Relaxed surfaces of CsLi4AlAs2S (Ibam)

Miller indices refer to the conventional cell with roughly a = 6.0 Å, b = 40.7 Å, c = 6.0 Å. A slab's termination, or an adsorbate's site, needn't be the most stable one. Unless it was free, the lattice is the bulk crystal's, which may come from another functional.

A (010) slab (4 Al, 8 As, 4 Cs, 16 Li and 4 S atoms), relaxed in r2SCAN+rVV10:
36
Lattice="6.0298 0 0 0 6.0525 0 0 0 33.9457" pbc="T T F"
Cs 3.015 1.495 8.138
Cs 0 4.558 8.138
S 0 1.55 9.7
S 3.015 4.502 9.7
Li 1.507 0 10.995
Li 4.522 0 10.995
Li 1.507 3.026 11.037
Li 4.522 3.026 11.037
As 3.015 1.399 12.593
As 0 4.653 12.593
Al 1.507 0 13.988
Al 4.522 0 13.988
Li 1.507 3.026 13.985
Li 4.522 3.026 13.985
As 0 1.415 15.386
As 3.015 4.638 15.386
Li 1.507 0 16.973
Li 4.522 0 16.973
Li 1.507 3.026 16.973
Li 4.522 3.026 16.973
As 3.015 1.415 18.559
As 0 4.638 18.559
Al 1.507 0 19.958
Al 4.522 0 19.958
Li 1.507 3.026 19.961
Li 4.522 3.026 19.961
As 0 1.399 21.352
As 3.015 4.653 21.352
Li 1.507 3.026 22.908
Li 4.522 3.026 22.908
Li 1.507 0 22.951
Li 4.522 0 22.951
S 3.015 1.55 24.246
S 0 4.502 24.246
Cs 0 1.495 25.807
Cs 3.015 4.558 25.807

A (010) slab (8 Al, 16 As, 8 Cs, 32 Li and 8 S atoms), relaxed in r2SCAN+rVV10 with the first 40 atoms held:
72
Lattice="6.0298 0 0 0 6.0525 0 0 0 54.0335" pbc="T T F"
Li 1.507 0 16.973
Li 4.522 0 16.973
Li 1.507 3.026 16.973
Li 4.522 3.026 16.973
As 3.015 1.415 18.56
As 0 4.637 18.56
Al 1.507 0 19.957
Al 4.522 0 19.957
Li 1.507 3.026 19.96
Li 4.522 3.026 19.96
As 0 1.4 21.356
As 3.015 4.653 21.356
Li 1.507 0 22.944
Li 4.522 0 22.944
Li 1.507 3.026 22.896
Li 4.522 3.026 22.896
S 3.015 1.554 24.254
S 0 4.499 24.254
Cs 0 1.488 25.756
Cs 3.015 4.565 25.756
Cs 3.015 1.539 28.278
Cs 0 4.514 28.278
S 0 1.473 29.779
S 3.015 4.58 29.779
Li 1.507 0 31.138
Li 4.522 0 31.138
Li 1.507 3.026 31.09
Li 4.522 3.026 31.09
As 3.015 1.627 32.677
As 0 4.426 32.677
Li 1.507 0 34.073
Li 4.522 0 34.073
Al 1.507 3.026 34.077
Al 4.522 3.026 34.077
As 0 1.611 35.473
As 3.015 4.442 35.473
Li 1.507 0 37.061
Li 4.522 0 37.061
Li 1.507 3.026 37.061
Li 4.522 3.026 37.061
Cs 3.015 1.493 8.142
Cs 0 4.56 8.142
S 0 1.553 9.699
S 3.015 4.5 9.699
Li 1.507 0 10.995
Li 4.522 0 10.995
Li 1.507 3.026 11.039
Li 4.522 3.026 11.039
As 3.015 1.4 12.594
As 0 4.653 12.594
Al 1.507 0 13.988
Al 4.522 0 13.988
Li 1.507 3.026 13.985
Li 4.522 3.026 13.985
As 0 1.416 15.39
As 3.015 4.636 15.39
As 3.015 1.61 38.643
As 0 4.443 38.643
Li 1.507 0 40.048
Li 4.522 0 40.048
Al 1.507 3.026 40.045
Al 4.522 3.026 40.045
As 0 1.626 41.44
As 3.015 4.426 41.44
Li 1.507 0 42.994
Li 4.522 0 42.994
Li 1.507 3.026 43.039
Li 4.522 3.026 43.039
S 3.015 1.474 44.334
S 0 4.579 44.334
Cs 0 1.533 45.892
Cs 3.015 4.519 45.892
